Relaxed crystal structures

LiCr4Se5 (I4/m), relaxed in r2SCAN+rVV10:
{"group": "I4/m", "cell": {"a": 8.382, "c": 5.277}, "sites": [["Li", "2a", 0, 0, 0], ["Cr", "8h", 0.2037, 0.3989, 0], ["Se", "2b", 0, 0, 0.5], ["Se", "8h", 0.31, 0.1084, 0]]}

Cr6SbSe5 (P-62m), relaxed in r2SCAN+rVV10:
{"group": "P-62m", "cell": {"a": 6.575, "c": 6.206}, "sites": [["Cr", "6i", 0.3408, 0, 0.2518], ["Sb", "1a", 0, 0, 0], ["Se", "2c", "1/3", "2/3", 0], ["Se", "3g", 0.6691, 0, 0.5]]}

Cr3TeSe2 (Cmcm), relaxed in r2SCAN+rVV10:
{"group": "Cmcm", "cell": {"a": 11.523, "b": 6.793, "c": 6.279}, "sites": [["Cr", "4a", 0, 0, 0], ["Cr", "8e", 0.3197, 0, 0], ["Te", "4c", 0, 0.3383, 0.25], ["Se", "8g", 0.3355, 0.3341, 0.25]]}

Cr3TeSe2 (Cmcm), relaxed in r2SCAN+rVV10:
{"group": "Cmcm", "cell": {"a": 3.883, "b": 20.124, "c": 6.274}, "sites": [["Cr", "4a", 0, 0, 0], ["Cr", "8f", 0, 0.342, -0.0044], ["Se", "4c", 0, 0.106, 0.25], ["Se", "4c", 0, 0.4477, 0.25], ["Te", "4c", 0, 0.779, 0.25]]}

Cr3TeSe2 (P63/mmc), relaxed in r2SCAN+rVV10:
{"group": "P6_3/mmc", "cell": {"a": 3.869, "c": 18.785}, "sites": [["Cr", "2a", 0, 0, 0], ["Cr", "4f", "1/3", "2/3", 0.8407], ["Te", "2b", 0, 0, 0.25], ["Se", "4f", "1/3", "2/3", 0.0804]]}

Cr3TeSe2 (R-3m), relaxed in r2SCAN+rVV10:
{"group": "R-3m", "cell": {"a": 3.829, "c": 28.811}, "sites": [["Cr", "3b", 0, 0, 0.5], ["Cr", "6c", 0, 0, 0.3939], ["Te", "3a", 0, 0, 0], ["Se", "6c", 0, 0, 0.2194]]}
